Relaxed crystal structures

Sc5CS4 (I4/m), relaxed in r2SCAN:
{"group": "I4/m", "cell": {"a": 8.108, "c": 5.121}, "sites": [["Sc", "2a", 0, 0, 0], ["Sc", "8h", 0.2342, 0.4101, 0], ["C", "2b", 0, 0, 0.5], ["S", "8h", 0.0949, 0.6971, 0]]}

Ti2CS (P63/mmc), relaxed in r2SCAN:
{"group": "P6_3/mmc", "cell": {"a": 3.202, "c": 11.226}, "sites": [["Ti", "4f", "1/3", "2/3", 0.099], ["C", "2a", 0, 0, 0], ["S", "2d", "1/3", "2/3", 0.75]]}

Ti3C2S (P63/mmc), relaxed in r2SCAN:
{"group": "P6_3/mmc", "cell": {"a": 3.165, "c": 16.165}, "sites": [["Ti", "2a", 0, 0, 0], ["Ti", "4f", "1/3", "2/3", 0.1433], ["C", "4f", "1/3", "2/3", 0.5781], ["S", "2b", 0, 0, 0.25]]}

Ti4BCS2 (P-3m1), relaxed in r2SCAN:
{"group": "P-3m1", "cell": {"a": 3.24, "c": 11.311}, "sites": [["Ti", "2d", "1/3", "2/3", 0.0976], ["Ti", "2d", "1/3", "2/3", 0.3939], ["C", "1a", 0, 0, 0], ["B", "1b", 0, 0, 0.5], ["S", "2d", "1/3", "2/3", 0.7529]]}

K2LaC6S2 (P-3m1), relaxed in r2SCAN:
{"group": "P-3m1", "cell": {"a": 4.295, "c": 12.451}, "sites": [["K", "2d", "1/3", "2/3", 0.2169], ["La", "1b", 0, 0, 0.5], ["C", "6g", 0.3333, 0, 0], ["S", "2d", "1/3", "2/3", 0.6267]]}

NaSr2C6S2 (P3m1), relaxed in r2SCAN:
{"group": "P3m1", "cell": {"a": 4.302, "c": 11.412}, "sites": [["Sr", "1b", "1/3", "2/3", 0.2254], ["S", "1c", "2/3", "1/3", 0.3582], ["Sr", "1a", 0, 0, 0.5291], ["S", "1b", "1/3", "2/3", 0.6642], ["Na", "1c", "2/3", "1/3", 0.7813], ["C", "6e", 0.3333, 0, 0.006]]}

NaBa2C6S2 (P-3m1), relaxed in PBEsol:
{"group": "P-3m1", "cell": {"a": 4.329, "c": 11.984}, "sites": [["Ba", "2d", "1/3", "2/3", 0.2339], ["Na", "1b", 0, 0, 0.5], ["C", "6g", 0.3333, 0, 0], ["S", "2d", "1/3", "2/3", 0.6411]]}

Zr2CS (P63/mmc), relaxed in PBEsol:
{"group": "P6_3/mmc", "cell": {"a": 3.386, "c": 12.106}, "sites": [["Zr", "4f", "1/3", "2/3", 0.1012], ["C", "2a", 0, 0, 0], ["S", "2d", "1/3", "2/3", 0.75]]}

NaSr2C6S2 (R3m), relaxed in r2SCAN:
{"group": "R3m", "cell": {"a": 4.301, "c": 34.169}, "sites": [["Sr", "3a", 0, 0, 0.0733], ["S", "3a", 0, 0, 0.7843], ["Sr", "3a", 0, 0, 0.508], ["S", "3a", 0, 0, 0.2198], ["Na", "3a", 0, 0, 0.9254], ["C", "18c", 0.3334, 0, 0]]}

NaCa2C6S2 (R3m), relaxed in PBEsol:
{"group": "R3m", "cell": {"a": 4.272, "c": 31.833}, "sites": [["Ca", "3a", 0, 0, 0.0739], ["S", "3a", 0, 0, 0.7811], ["Ca", "3a", 0, 0, 0.5029], ["S", "3a", 0, 0, 0.2113], ["Na", "3a", 0, 0, 0.9207], ["C", "18c", 0.3334, 0, 0.0014]]}

NaCa2C6S2 (R3m), relaxed in r2SCAN:
{"group": "R3m", "cell": {"a": 4.273, "c": 32.134}, "sites": [["Ca", "3a", 0, 0, 0.0739], ["S", "3a", 0, 0, 0.7815], ["Ca", "3a", 0, 0, 0.5045], ["S", "3a", 0, 0, 0.2134], ["Na", "3a", 0, 0, 0.9227], ["C", "18c", 0.3334, 0, 0.0012]]}

LiCa2C6S2 (R3m), relaxed in PBEsol:
{"group": "R3m", "cell": {"a": 4.257, "c": 30.313}, "sites": [["Ca", "3a", 0, 0, 0.0779], ["S", "3a", 0, 0, 0.7883], ["Ca", "3a", 0, 0, 0.5115], ["S", "3a", 0, 0, 0.2238], ["Li", "3a", 0, 0, 0.9232], ["C", "18c", 0.3334, 0.0001, 0.0021]]}

NaCa2C6S2 (R3m), relaxed in r2SCAN:
{"group": "R3m", "cell": {"a": 4.298, "c": 33.884}, "sites": [["Ca", "3a", 0, 0, 0.0696], ["S", "3a", 0, 0, 0.4363], ["Ca", "3a", 0, 0, 0.5142], ["S", "3a", 0, 0, 0.2165], ["Na", "3a", 0, 0, 0.929], ["C", "18c", 0.3334, -0.0001, -0.0011]]}

NaCa2C6S2 (P3m1), relaxed in r2SCAN:
{"group": "P3m1", "cell": {"a": 4.273, "c": 10.727}, "sites": [["Ca", "1b", "1/3", "2/3", 0.2177], ["S", "1c", "2/3", "1/3", 0.3405], ["Ca", "1a", 0, 0, 0.5093], ["S", "1b", "1/3", "2/3", 0.6356], ["Na", "1c", "2/3", "1/3", 0.7638], ["C", "6e", 0.3333, -0.0001, 0]]}

NaCa2C6S2 (P21/m), relaxed in r2SCAN:
{"group": "P2_1/m", "cell": {"a": 7.402, "b": 4.271, "c": 10.919, "beta": 102.7}, "sites": [["Na", "2e", 0.1684, 0.25, 0.2703], ["Ca", "2e", 0.3212, 0.25, 0.7221], ["Ca", "2e", 0.7557, 0.25, 0.9967], ["C", "4f", 0.0834, 0.083, 0.5002], ["C", "4f", 0.2501, 0.5829, 0.5004], ["C", "4f", 0.4166, 0.0827, 0.4998], ["S", "2e", 0.0447, 0.25, 0.8556], ["S", "2e", 0.4754, 0.25, 0.1511]]}
